Relaxed structures from a DFT study of the Ta vacancy at the 1/2⟨111⟩ 71° mixed dislocation in Ta (Im-3m)

They can include metastable forms and reference structures, such as a clean host or a free molecule. Learned potentials proposed many of the starting structures, and made any amorphous part.

The host alone in the dipole's cell (Ta414), relaxed in PBEsol:
414
Lattice="30.8487 0 -0.4737 1.2608 27.9065 0.4453 0 0 8.5265" pbc="T T T"
Ta 22.343 0.929 -0.162
Ta 18.21 3.347 -0.18
Ta 30.353 10.195 -0.191
Ta 30.263 14.944 -0.198
Ta 26.487 3.178 -0.105
Ta 22.396 5.496 -0.124
Ta 30.559 5.538 -0.112
Ta 26.446 7.771 -0.126
Ta 18.468 7.927 -0.064
Ta 22.48 10.155 -0.084
Ta 26.402 12.447 -0.137
Ta 22.519 14.903 -0.082
Ta 30.691 1.021 -0.036
Ta 14.782 10.532 0.032
Ta 18.659 12.712 -0.026
Ta 14.874 15.332 0.029
Ta 7.152 10.682 0.148
Ta 10.998 13.112 0.087
Ta 7.092 15.406 0.147
Ta 19.156 22.256 0.097
Ta 3.541 8.005 0.234
Ta 10.897 8.396 0.165
Ta 3.28 12.8 0.208
Ta 23.55 24.294 0.23
Ta 19.363 26.751 0.204
Ta 4.018 3.467 0.433
Ta 8.194 5.916 0.442
Ta 27.773 26.525 0.361
Ta 27.9 21.997 0.473
Ta 8.321 1.388 0.553
Ta 16.731 1.161 0.71
Ta 12.544 3.618 0.685
Ta 25.194 19.516 0.75
Ta 25.115 0.891 0.83
Ta 20.987 3.244 0.792
Ta 25.112 5.465 0.83
Ta 16.938 5.655 0.817
Ta 29.119 7.811 0.797
Ta 25.105 10.104 0.831
Ta 29 12.507 0.767
Ta 25.093 14.8 0.827
Ta 28.94 17.231 0.766
Ta 29.246 3.231 0.864
Ta 21.109 7.844 0.857
Ta 17.312 10.373 0.935
Ta 21.218 12.58 0.885
Ta 17.432 15.199 0.94
Ta 21.31 17.379 0.882
Ta 13.34 8.198 1.018
Ta 13.573 13.009 0.996
Ta 13.612 17.757 0.997
Ta 17.624 19.985 0.978
Ta 9.646 20.141 1.04
Ta 5.534 22.375 1.027
Ta 13.697 22.416 1.038
Ta 1.227 24.446 0.956
Ta 9.606 24.735 1.019
Ta 5.402 26.893 0.951
Ta 6.077 8.172 1.097
Ta 9.707 10.812 1.052
Ta 5.829 12.969 1.112
Ta 9.69 15.466 1.051
Ta 5.739 17.719 1.105
Ta 21.946 22.139 1.067
Ta 17.884 24.564 1.094
Ta 13.751 26.983 1.077
Ta 2.086 10.318 1.183
Ta 1.963 15.114 1.179
Ta 1.703 19.909 1.154
Ta 22.187 26.617 1.189
Ta 2.459 5.63 1.303
Ta 26.382 24.253 1.279
Ta 2.677 1.157 1.415
Ta 6.875 3.611 1.431
Ta 30.579 26.62 1.36
Ta 30.835 22.161 1.491
Ta 11.108 1.388 1.567
Ta 19.551 1.027 1.691
Ta 15.388 3.482 1.689
Ta 11.217 5.923 1.664
Ta 27.736 10.117 1.745
Ta 27.69 14.813 1.74
Ta 31.465 17.424 1.677
Ta 27.891 0.925 1.821
Ta 23.74 3.183 1.763
Ta 27.83 5.48 1.782
Ta 19.676 5.563 1.765
Ta 23.771 7.785 1.788
Ta 19.879 10.25 1.843
Ta 23.801 12.478 1.799
Ta 19.973 15.05 1.849
Ta 23.831 17.204 1.799
Ta 27.564 19.526 1.82
Ta 15.867 8.04 1.885
Ta 8.526 8.387 1.937
Ta 16.118 12.861 1.906
Ta 16.212 17.662 1.913
Ta 20.225 19.871 1.871
Ta 4.06 24.583 1.925
Ta 8.203 26.988 1.936
Ta 12.26 10.707 1.957
Ta 8.401 13.1 2.016
Ta 12.291 15.434 1.957
Ta 8.356 17.796 2.011
Ta 4.318 20.025 2.043
Ta 12.321 20.127 1.968
Ta 16.417 22.349 1.991
Ta 8.263 22.433 1.974
Ta 12.353 24.729 1.994
Ta 4.626 10.489 2.079
Ta 0.728 12.636 2.148
Ta 4.515 15.278 2.082
Ta 24.877 21.99 2.094
Ta 20.705 24.43 2.068
Ta 16.543 26.884 2.065
Ta 0.925 7.888 2.187
Ta 24.985 26.524 2.19
Ta 1.184 3.33 2.306
Ta 5.258 5.752 2.266
Ta 29.219 24.302 2.326
Ta 5.515 1.293 2.397
Ta 9.711 3.66 2.478
Ta 13.907 1.295 2.568
Ta 30.263 14.944 2.644
Ta 22.343 0.929 2.68
Ta 26.487 3.178 2.738
Ta 18.21 3.347 2.662
Ta 22.396 5.496 2.719
Ta 30.559 5.538 2.73
Ta 14.147 5.772 2.69
Ta 26.446 7.771 2.716
Ta 30.353 10.195 2.651
Ta 26.402 12.446 2.705
Ta 26.385 17.1 2.705
Ta 22.751 19.713 2.738
Ta 30.014 19.742 2.658
Ta 30.691 1.021 2.806
Ta 18.468 7.927 2.778
Ta 22.48 10.155 2.759
Ta 18.66 12.712 2.816
Ta 22.519 14.903 2.76
Ta 18.78 17.539 2.821
Ta 2.568 26.757 2.815
Ta 14.782 10.532 2.874
Ta 10.998 13.112 2.929
Ta 14.874 15.332 2.871
Ta 10.987 17.809 2.925
Ta 14.983 20.068 2.899
Ta 2.786 22.283 2.927
Ta 19.156 22.256 2.939
Ta 10.981 22.448 2.926
Ta 6.848 24.682 2.892
Ta 10.978 27.021 2.927
Ta 10.897 8.396 3.007
Ta 7.152 10.682 2.99
Ta 7.092 15.406 2.989
Ta 3.157 17.595 3.047
Ta 6.974 20.102 2.959
Ta 15.106 24.668 2.965
Ta 19.363 26.75 3.046
Ta 3.541 8.005 3.076
Ta 3.28 12.8 3.051
Ta 23.55 24.294 3.072
Ta 27.773 26.525 3.204
Ta 4.018 3.467 3.275
Ta 8.194 5.916 3.284
Ta 27.9 21.997 3.315
Ta 8.321 1.388 3.396
Ta 12.544 3.618 3.527
Ta 16.731 1.161 3.552
Ta 20.987 3.244 3.634
Ta 29.119 7.81 3.64
Ta 29 12.507 3.609
Ta 28.94 17.231 3.608
Ta 25.194 19.516 3.592
Ta 25.115 0.891 3.672
Ta 29.246 3.231 3.706
Ta 25.112 5.465 3.672
Ta 16.938 5.655 3.659
Ta 21.109 7.844 3.699
Ta 25.105 10.104 3.673
Ta 21.218 12.58 3.727
Ta 25.093 14.8 3.669
Ta 21.31 17.379 3.724
Ta 17.312 10.373 3.777
Ta 13.573 13.009 3.838
Ta 17.432 15.199 3.782
Ta 13.612 17.757 3.84
Ta 17.624 19.985 3.82
Ta 1.227 24.446 3.798
Ta 5.402 26.893 3.793
Ta 6.078 8.172 3.94
Ta 13.34 8.199 3.86
Ta 9.707 10.812 3.894
Ta 9.69 15.466 3.893
Ta 5.739 17.719 3.947
Ta 9.646 20.141 3.882
Ta 21.946 22.139 3.909
Ta 5.534 22.375 3.869
Ta 13.697 22.416 3.88
Ta 17.884 24.564 3.936
Ta 9.606 24.735 3.861
Ta 13.751 26.983 3.919
Ta 2.086 10.318 4.026
Ta 5.829 12.969 3.954
Ta 1.963 15.114 4.022
Ta 1.703 19.909 3.996
Ta 22.187 26.617 4.031
Ta 2.459 5.63 4.145
Ta 26.382 24.253 4.121
Ta 30.579 26.62 4.202
Ta 2.677 1.157 4.257
Ta 6.875 3.611 4.273
Ta 30.835 22.161 4.333
Ta 11.108 1.388 4.409
Ta 19.55 1.027 4.533
Ta 15.388 3.482 4.531
Ta 11.216 5.923 4.506
Ta 31.465 17.424 4.519
Ta 23.74 3.183 4.605
Ta 27.83 5.48 4.625
Ta 19.676 5.563 4.607
Ta 23.771 7.785 4.63
Ta 27.736 10.117 4.588
Ta 23.801 12.478 4.641
Ta 27.69 14.813 4.583
Ta 23.831 17.204 4.641
Ta 27.891 0.925 4.663
Ta 15.867 8.04 4.727
Ta 19.879 10.25 4.685
Ta 16.119 12.861 4.749
Ta 19.973 15.05 4.692
Ta 27.564 19.526 4.662
Ta 20.225 19.871 4.713
Ta 8.527 8.387 4.779
Ta 12.26 10.707 4.799
Ta 12.291 15.434 4.799
Ta 16.213 17.662 4.755
Ta 12.322 20.127 4.81
Ta 16.417 22.349 4.833
Ta 8.263 22.433 4.816
Ta 4.06 24.583 4.767
Ta 12.353 24.729 4.836
Ta 8.203 26.988 4.778
Ta 4.626 10.489 4.921
Ta 8.401 13.1 4.858
Ta 4.515 15.278 4.924
Ta 8.356 17.795 4.853
Ta 4.318 20.025 4.885
Ta 24.877 21.99 4.936
Ta 20.705 24.43 4.91
Ta 16.543 26.884 4.907
Ta 0.925 7.888 5.029
Ta 0.728 12.636 4.99
Ta 24.985 26.524 5.032
Ta 1.184 3.33 5.148
Ta 5.258 5.752 5.108
Ta 5.515 1.293 5.239
Ta 29.219 24.302 5.168
Ta 9.711 3.66 5.32
Ta 13.907 1.295 5.41
Ta 22.343 0.929 5.522
Ta 18.21 3.347 5.505
Ta 14.147 5.772 5.532
Ta 30.353 10.195 5.493
Ta 26.402 12.446 5.548
Ta 30.263 14.944 5.486
Ta 26.385 17.1 5.547
Ta 30.014 19.742 5.501
Ta 30.691 1.021 5.648
Ta 26.487 3.178 5.58
Ta 22.396 5.496 5.561
Ta 30.559 5.538 5.572
Ta 26.446 7.771 5.558
Ta 18.468 7.927 5.62
Ta 22.48 10.155 5.601
Ta 22.519 14.903 5.602
Ta 22.751 19.713 5.58
Ta 14.782 10.532 5.716
Ta 18.66 12.712 5.658
Ta 14.874 15.332 5.713
Ta 18.78 17.539 5.663
Ta 14.983 20.068 5.741
Ta 6.848 24.682 5.735
Ta 2.568 26.757 5.657
Ta 10.897 8.396 5.849
Ta 7.152 10.682 5.833
Ta 10.998 13.113 5.771
Ta 7.092 15.406 5.831
Ta 10.988 17.809 5.767
Ta 6.974 20.102 5.801
Ta 2.786 22.283 5.77
Ta 19.156 22.256 5.782
Ta 10.981 22.448 5.768
Ta 15.106 24.668 5.807
Ta 10.978 27.021 5.769
Ta 3.541 8.005 5.918
Ta 3.28 12.8 5.893
Ta 3.157 17.595 5.889
Ta 23.55 24.294 5.914
Ta 19.363 26.75 5.889
Ta 27.773 26.525 6.046
Ta 4.018 3.467 6.117
Ta 8.194 5.916 6.127
Ta 8.321 1.388 6.238
Ta 27.899 21.997 6.157
Ta 16.731 1.161 6.394
Ta 12.544 3.618 6.369
Ta 25.194 19.516 6.434
Ta 25.115 0.891 6.514
Ta 20.987 3.244 6.476
Ta 29.246 3.231 6.548
Ta 25.112 5.465 6.515
Ta 16.938 5.655 6.501
Ta 21.109 7.843 6.541
Ta 29.119 7.811 6.482
Ta 25.105 10.104 6.515
Ta 29 12.507 6.451
Ta 25.093 14.8 6.511
Ta 28.94 17.231 6.45
Ta 17.312 10.373 6.619
Ta 21.218 12.58 6.569
Ta 17.432 15.199 6.624
Ta 21.31 17.379 6.566
Ta 1.227 24.446 6.64
Ta 5.402 26.893 6.635
Ta 13.341 8.198 6.702
Ta 9.707 10.812 6.736
Ta 13.573 13.009 6.68
Ta 9.69 15.466 6.735
Ta 13.612 17.757 6.682
Ta 17.624 19.985 6.663
Ta 9.646 20.141 6.725
Ta 5.534 22.375 6.711
Ta 13.697 22.416 6.722
Ta 9.606 24.735 6.703
Ta 6.077 8.172 6.782
Ta 5.829 12.969 6.796
Ta 5.739 17.719 6.789
Ta 1.703 19.909 6.839
Ta 21.946 22.139 6.751
Ta 17.884 24.565 6.778
Ta 13.751 26.983 6.761
Ta 2.086 10.318 6.868
Ta 1.963 15.114 6.864
Ta 22.187 26.617 6.873
Ta 2.459 5.63 6.987
Ta 26.382 24.253 6.963
Ta 30.579 26.62 7.044
Ta 2.677 1.157 7.099
Ta 6.875 3.611 7.115
Ta 30.835 22.161 7.175
Ta 11.108 1.388 7.251
Ta 11.217 5.923 7.348
Ta 19.551 1.027 7.376
Ta 23.74 3.183 7.447
Ta 15.388 3.482 7.373
Ta 19.676 5.563 7.449
Ta 27.736 10.117 7.43
Ta 27.69 14.813 7.425
Ta 31.466 17.424 7.362
Ta 27.891 0.925 7.505
Ta 27.83 5.48 7.467
Ta 23.771 7.785 7.472
Ta 19.879 10.25 7.527
Ta 23.801 12.478 7.483
Ta 19.973 15.05 7.534
Ta 23.831 17.204 7.483
Ta 27.565 19.526 7.504
Ta 15.867 8.04 7.569
Ta 8.527 8.387 7.621
Ta 12.26 10.707 7.641
Ta 16.118 12.861 7.591
Ta 12.291 15.434 7.641
Ta 16.213 17.662 7.597
Ta 20.225 19.871 7.555
Ta 4.06 24.583 7.609
Ta 8.203 26.988 7.62
Ta 8.401 13.1 7.7
Ta 8.356 17.796 7.695
Ta 4.318 20.025 7.727
Ta 12.321 20.127 7.653
Ta 16.417 22.349 7.676
Ta 8.263 22.433 7.658
Ta 12.353 24.729 7.678
Ta 16.543 26.884 7.75
Ta 4.626 10.49 7.763
Ta 0.728 12.636 7.832
Ta 4.515 15.278 7.766
Ta 24.877 21.989 7.778
Ta 20.705 24.43 7.752
Ta 0.925 7.888 7.871
Ta 24.985 26.524 7.874
Ta 1.184 3.33 7.99
Ta 5.258 5.752 7.95
Ta 29.219 24.302 8.01
Ta 5.515 1.293 8.081
Ta 9.711 3.66 8.162
Ta 13.907 1.295 8.252
Ta 30.014 19.742 8.343
Ta 14.147 5.772 8.374
Ta 26.385 17.1 8.389
Ta 22.751 19.713 8.422
Ta 18.78 17.539 8.505
Ta 2.568 26.757 8.5
Ta 10.988 17.809 8.609
Ta 6.974 20.102 8.643
Ta 14.983 20.068 8.583
Ta 2.786 22.284 8.612
Ta 10.981 22.448 8.61
Ta 6.848 24.682 8.577
Ta 15.106 24.668 8.649
Ta 10.978 27.021 8.611
Ta 3.157 17.595 8.731

The defect in the dipole's cell (Ta413), relaxed in PBEsol with the first 222 atoms held:
413
Lattice="30.8487 0 -0.4737 1.2608 27.9065 0.4453 0 0 8.5265" pbc="T T T"
Ta 18.21 3.347 -0.18
Ta 26.488 3.178 -0.105
Ta 22.396 5.496 -0.124
Ta 30.56 5.538 -0.113
Ta 26.447 7.771 -0.126
Ta 18.468 7.927 -0.065
Ta 14.782 10.532 0.032
Ta 14.874 15.332 0.028
Ta 7.152 10.682 0.148
Ta 10.999 13.112 0.087
Ta 7.092 15.407 0.147
Ta 3.541 8.005 0.234
Ta 10.897 8.396 0.165
Ta 4.018 3.467 0.433
Ta 8.194 5.916 0.442
Ta 8.321 1.388 0.553
Ta 16.731 1.161 0.71
Ta 12.544 3.618 0.685
Ta 20.988 3.244 0.791
Ta 25.112 5.465 0.83
Ta 16.938 5.655 0.817
Ta 29.119 7.811 0.797
Ta 29.246 3.231 0.864
Ta 21.11 7.844 0.857
Ta 17.312 10.373 0.935
Ta 13.34 8.198 1.018
Ta 13.573 13.009 0.996
Ta 13.613 17.757 0.997
Ta 9.647 20.142 1.04
Ta 13.698 22.417 1.038
Ta 9.606 24.735 1.019
Ta 5.402 26.893 0.951
Ta 6.077 8.172 1.098
Ta 9.707 10.812 1.052
Ta 5.829 12.969 1.112
Ta 9.69 15.467 1.05
Ta 13.751 26.983 1.077
Ta 2.459 5.63 1.303
Ta 2.677 1.157 1.415
Ta 6.875 3.611 1.431
Ta 11.108 1.388 1.567
Ta 15.388 3.482 1.689
Ta 11.217 5.923 1.664
Ta 23.741 3.183 1.763
Ta 27.831 5.48 1.782
Ta 19.676 5.563 1.765
Ta 23.771 7.785 1.788
Ta 15.867 8.04 1.885
Ta 8.526 8.387 1.937
Ta 16.119 12.861 1.906
Ta 8.203 26.988 1.936
Ta 12.26 10.707 1.957
Ta 8.401 13.1 2.016
Ta 12.291 15.434 1.957
Ta 8.356 17.796 2.011
Ta 12.322 20.127 1.968
Ta 8.263 22.433 1.974
Ta 12.353 24.729 1.994
Ta 4.626 10.489 2.079
Ta 16.543 26.885 2.065
Ta 0.925 7.888 2.187
Ta 1.184 3.33 2.306
Ta 5.258 5.752 2.266
Ta 5.515 1.293 2.397
Ta 9.711 3.66 2.478
Ta 13.907 1.295 2.568
Ta 26.488 3.178 2.737
Ta 18.21 3.347 2.662
Ta 22.396 5.496 2.718
Ta 30.56 5.538 2.73
Ta 14.147 5.773 2.69
Ta 26.447 7.771 2.716
Ta 18.468 7.927 2.778
Ta 14.782 10.532 2.874
Ta 10.998 13.112 2.929
Ta 14.874 15.332 2.871
Ta 10.988 17.809 2.925
Ta 14.983 20.069 2.899
Ta 10.982 22.448 2.926
Ta 6.848 24.683 2.892
Ta 10.978 27.022 2.926
Ta 10.897 8.396 3.007
Ta 7.152 10.682 2.99
Ta 7.092 15.407 2.989
Ta 6.974 20.103 2.959
Ta 15.106 24.668 2.965
Ta 3.541 8.005 3.076
Ta 4.018 3.467 3.275
Ta 8.194 5.916 3.284
Ta 8.321 1.388 3.396
Ta 12.544 3.618 3.527
Ta 16.731 1.161 3.552
Ta 20.988 3.244 3.633
Ta 29.119 7.81 3.639
Ta 29.246 3.231 3.706
Ta 25.112 5.465 3.672
Ta 16.938 5.655 3.659
Ta 21.11 7.844 3.699
Ta 17.312 10.373 3.777
Ta 13.573 13.009 3.838
Ta 13.613 17.757 3.839
Ta 5.402 26.893 3.793
Ta 6.078 8.172 3.94
Ta 13.341 8.199 3.86
Ta 9.707 10.812 3.894
Ta 9.69 15.466 3.893
Ta 9.647 20.142 3.882
Ta 13.698 22.417 3.88
Ta 9.606 24.735 3.861
Ta 13.751 26.983 3.919
Ta 5.829 12.969 3.954
Ta 2.459 5.63 4.145
Ta 2.677 1.157 4.257
Ta 6.875 3.611 4.273
Ta 11.108 1.388 4.409
Ta 15.388 3.482 4.531
Ta 11.216 5.923 4.506
Ta 23.74 3.183 4.605
Ta 27.831 5.48 4.624
Ta 19.676 5.563 4.607
Ta 23.771 7.785 4.63
Ta 15.867 8.04 4.727
Ta 16.119 12.861 4.748
Ta 8.527 8.387 4.779
Ta 12.26 10.707 4.799
Ta 12.291 15.434 4.799
Ta 12.322 20.127 4.81
Ta 8.263 22.433 4.816
Ta 12.353 24.729 4.836
Ta 8.203 26.988 4.778
Ta 4.626 10.489 4.921
Ta 8.401 13.1 4.858
Ta 8.356 17.796 4.853
Ta 16.543 26.885 4.907
Ta 0.925 7.888 5.029
Ta 1.184 3.33 5.148
Ta 5.258 5.752 5.108
Ta 5.515 1.293 5.239
Ta 9.711 3.66 5.32
Ta 13.907 1.295 5.41
Ta 18.21 3.347 5.504
Ta 14.147 5.773 5.532
Ta 26.488 3.178 5.58
Ta 22.396 5.496 5.561
Ta 30.56 5.538 5.572
Ta 26.447 7.771 5.558
Ta 18.468 7.927 5.62
Ta 14.782 10.532 5.716
Ta 14.874 15.332 5.713
Ta 14.984 20.069 5.741
Ta 6.848 24.683 5.734
Ta 10.897 8.396 5.849
Ta 7.152 10.682 5.833
Ta 10.999 13.113 5.771
Ta 7.092 15.407 5.831
Ta 10.988 17.809 5.767
Ta 6.974 20.103 5.801
Ta 10.982 22.448 5.768
Ta 15.106 24.668 5.807
Ta 10.978 27.022 5.768
Ta 3.541 8.005 5.918
Ta 4.018 3.467 6.117
Ta 8.194 5.916 6.127
Ta 8.321 1.388 6.238
Ta 16.731 1.161 6.394
Ta 12.544 3.618 6.369
Ta 20.988 3.244 6.476
Ta 29.246 3.231 6.548
Ta 25.112 5.465 6.514
Ta 16.938 5.655 6.501
Ta 21.11 7.843 6.541
Ta 29.119 7.811 6.482
Ta 17.312 10.373 6.619
Ta 5.402 26.893 6.635
Ta 13.341 8.198 6.702
Ta 9.707 10.812 6.736
Ta 13.573 13.009 6.68
Ta 9.69 15.467 6.735
Ta 13.613 17.757 6.681
Ta 9.647 20.142 6.724
Ta 13.698 22.417 6.722
Ta 9.606 24.735 6.703
Ta 6.077 8.172 6.782
Ta 5.829 12.969 6.796
Ta 13.751 26.983 6.761
Ta 2.459 5.63 6.987
Ta 2.677 1.157 7.099
Ta 6.875 3.611 7.115
Ta 11.108 1.388 7.251
Ta 11.217 5.923 7.347
Ta 23.741 3.183 7.447
Ta 15.388 3.482 7.373
Ta 19.676 5.563 7.45
Ta 27.831 5.48 7.467
Ta 23.771 7.785 7.473
Ta 15.867 8.04 7.57
Ta 8.527 8.387 7.621
Ta 12.26 10.707 7.641
Ta 16.119 12.861 7.591
Ta 12.291 15.434 7.642
Ta 8.203 26.988 7.62
Ta 8.401 13.1 7.7
Ta 8.356 17.796 7.695
Ta 12.322 20.127 7.653
Ta 8.263 22.433 7.659
Ta 12.353 24.729 7.678
Ta 16.543 26.885 7.75
Ta 4.626 10.49 7.763
Ta 0.925 7.888 7.871
Ta 1.184 3.33 7.99
Ta 5.258 5.752 7.95
Ta 5.515 1.293 8.081
Ta 9.712 3.66 8.162
Ta 13.907 1.295 8.252
Ta 14.147 5.772 8.374
Ta 10.988 17.809 8.61
Ta 6.974 20.103 8.643
Ta 14.983 20.069 8.584
Ta 10.982 22.448 8.611
Ta 6.848 24.683 8.577
Ta 15.106 24.668 8.65
Ta 10.978 27.022 8.611
Ta 22.342 0.921 -0.159
Ta 30.354 10.203 -0.196
Ta 22.483 10.158 -0.081
Ta 26.402 12.454 -0.142
Ta 22.521 14.892 -0.05
Ta 30.691 1.021 -0.039
Ta 18.662 12.722 -0.02
Ta 18.821 17.56 0.01
Ta 23.241 19.711 0.144
Ta 19.192 22.232 0.13
Ta 3.274 12.813 0.202
Ta 19.374 26.739 0.211
Ta 23.584 24.253 0.253
Ta 27.948 22.021 0.426
Ta 27.765 26.522 0.361
Ta 28.825 17.321 0.724
Ta 25.113 0.885 0.831
Ta 25.107 10.103 0.83
Ta 28.998 12.526 0.753
Ta 25.093 14.812 0.829
Ta 21.218 12.583 0.895
Ta 21.37 17.416 0.925
Ta 1.233 24.45 0.931
Ta 17.438 15.208 0.95
Ta 17.637 19.987 0.995
Ta 5.529 22.369 1.016
Ta 5.725 17.72 1.095
Ta 1.669 19.916 1.11
Ta 22.033 22.09 1.124
Ta 17.901 24.558 1.11
Ta 2.084 10.329 1.18
Ta 1.937 15.139 1.157
Ta 22.199 26.6 1.197
Ta 26.386 24.221 1.293
Ta 26.851 19.651 1.444
Ta 30.578 26.621 1.353
Ta 30.826 22.151 1.456
Ta 31.377 17.476 1.624
Ta 19.554 1.02 1.693
Ta 27.735 10.125 1.739
Ta 27.677 14.827 1.702
Ta 27.888 0.923 1.821
Ta 19.879 10.251 1.846
Ta 23.803 12.48 1.799
Ta 23.903 17.287 1.792
Ta 19.98 15.062 1.868
Ta 16.222 17.667 1.921
Ta 20.227 19.869 1.904
Ta 4.059 24.581 1.913
Ta 4.299 20.019 2.024
Ta 16.428 22.348 2.004
Ta 0.719 12.66 2.135
Ta 4.499 15.287 2.071
Ta 24.919 21.916 2.118
Ta 20.732 24.408 2.094
Ta 24.984 26.508 2.197
Ta 29.22 24.3 2.311
Ta 29.734 19.782 2.511
Ta 30.351 10.205 2.646
Ta 30.232 14.98 2.613
Ta 22.342 0.922 2.683
Ta 26.404 12.454 2.7
Ta 26.395 17.091 2.709
Ta 30.691 1.02 2.803
Ta 22.478 10.156 2.762
Ta 18.659 12.715 2.822
Ta 22.519 14.915 2.766
Ta 18.79 17.544 2.849
Ta 22.666 19.733 2.845
Ta 2.57 26.756 2.81
Ta 2.78 22.268 2.902
Ta 3.272 12.814 3.043
Ta 3.108 17.612 3.016
Ta 19.164 22.251 2.981
Ta 19.37 26.741 3.049
Ta 23.571 24.253 3.092
Ta 27.921 21.971 3.233
Ta 27.761 26.514 3.203
Ta 29.001 12.52 3.598
Ta 28.901 17.264 3.569
Ta 25.077 19.469 3.568
Ta 25.111 0.883 3.673
Ta 25.106 10.104 3.671
Ta 21.216 12.585 3.737
Ta 25.072 14.79 3.668
Ta 17.432 15.204 3.793
Ta 21.308 17.37 3.766
Ta 1.233 24.443 3.775
Ta 5.721 17.722 3.934
Ta 1.6 19.916 3.92
Ta 17.63 19.986 3.852
Ta 5.531 22.366 3.86
Ta 17.89 24.561 3.95
Ta 2.085 10.327 4.022
Ta 1.937 15.139 3.994
Ta 21.951 22.146 3.996
Ta 22.194 26.601 4.036
Ta 26.381 24.21 4.127
Ta 30.576 26.616 4.195
Ta 30.839 22.152 4.281
Ta 19.554 1.021 4.535
Ta 31.421 17.451 4.467
Ta 27.462 19.56 4.501
Ta 27.739 10.12 4.581
Ta 23.8 12.47 4.64
Ta 27.677 14.831 4.56
Ta 23.827 17.185 4.649
Ta 27.886 0.921 4.663
Ta 19.878 10.252 4.687
Ta 19.966 15.052 4.708
Ta 16.212 17.665 4.766
Ta 20.244 19.864 4.795
Ta 16.42 22.346 4.849
Ta 4.062 24.579 4.756
Ta 4.501 15.286 4.911
Ta 4.287 20.019 4.856
Ta 20.71 24.421 4.94
Ta 0.726 12.653 4.976
Ta 24.903 21.943 4.99
Ta 24.983 26.502 5.036
Ta 29.232 24.306 5.144
Ta 29.945 19.76 5.387
Ta 22.343 0.92 5.525
Ta 30.354 10.204 5.489
Ta 26.406 12.447 5.543
Ta 30.249 14.964 5.463
Ta 26.36 17.125 5.532
Ta 30.691 1.022 5.644
Ta 22.48 10.152 5.603
Ta 22.513 14.893 5.615
Ta 18.656 12.716 5.667
Ta 18.783 17.542 5.697
Ta 22.803 19.7 5.71
Ta 2.787 22.272 5.739
Ta 2.571 26.756 5.652
Ta 19.172 22.238 5.827
Ta 3.277 12.811 5.885
Ta 3.135 17.603 5.858
Ta 23.562 24.256 5.937
Ta 19.371 26.741 5.896
Ta 27.767 26.521 6.045
Ta 27.949 22.033 6.084
Ta 29.001 12.524 6.44
Ta 28.904 17.25 6.402
Ta 25.113 0.884 6.515
Ta 25.108 10.104 6.516
Ta 25.11 14.79 6.509
Ta 21.215 12.575 6.579
Ta 17.436 15.207 6.64
Ta 21.312 17.385 6.605
Ta 25.216 19.464 6.563
Ta 1.243 24.45 6.616
Ta 17.667 19.985 6.697
Ta 5.535 22.368 6.701
Ta 1.947 15.135 6.842
Ta 5.731 17.719 6.778
Ta 1.67 19.911 6.772
Ta 21.99 22.089 6.839
Ta 17.898 24.553 6.794
Ta 2.086 10.326 6.864
Ta 22.199 26.593 6.881
Ta 26.384 24.212 6.971
Ta 30.583 26.622 7.04
Ta 30.845 22.165 7.123
Ta 31.424 17.449 7.316
Ta 19.553 1.018 7.377
Ta 27.742 10.124 7.424
Ta 27.684 14.843 7.412
Ta 27.616 19.571 7.359
Ta 27.887 0.921 7.505
Ta 19.879 10.253 7.53
Ta 23.802 12.476 7.484
Ta 23.804 17.138 7.461
Ta 19.983 15.063 7.554
Ta 16.229 17.669 7.61
Ta 20.374 19.873 7.648
Ta 4.066 24.582 7.599
Ta 4.302 20.02 7.7
Ta 16.427 22.341 7.688
Ta 0.723 12.654 7.82
Ta 4.504 15.284 7.756
Ta 20.738 24.399 7.78
Ta 25.006 21.92 7.865
Ta 24.985 26.503 7.878
Ta 29.229 24.306 7.989
Ta 30.236 14.983 8.305
Ta 29.984 19.773 8.288
Ta 26.287 17.208 8.382
Ta 2.572 26.757 8.496
Ta 2.783 22.279 8.581
Ta 3.125 17.604 8.704
